Relaxed crystal structures

YSi (Cmcm), relaxed in r2SCAN:
{"group": "Cmcm", "cell": {"a": 4.308, "b": 12.82, "c": 6.32}, "sites": [["Y", "4c", 0, 0.4503, 0.25], ["Y", "4c", 0, 0.7236, 0.25], ["Si", "8f", 0, 0.0962, 0.0558]]}
